Relaxed structures: LiBF4

In LiBF4, every B atom was replaced by Al, P or Ga. Each began in the structure of LiBF4, and the atoms and the lattice relaxed within its symmetry.

LiBF4 (P-43m), relaxed in PBEsol (VASP):
{"group": "P-43m", "cell": {"a": 3.898}, "sites": [["B", "1a", 0, 0, 0], ["F", "4e", 0.2091, 0.2091, 0.2091], ["Li", "1b", 0.5, 0.5, 0.5]]}

LiAlF4 (P-43m), relaxed in PBEsol (VASP):
{"group": "P-43m", "cell": {"a": 4.137}, "sites": [["Al", "1a", 0, 0, 0], ["F", "4e", 0.2367, 0.2367, 0.2367], ["Li", "1b", 0.5, 0.5, 0.5]]}
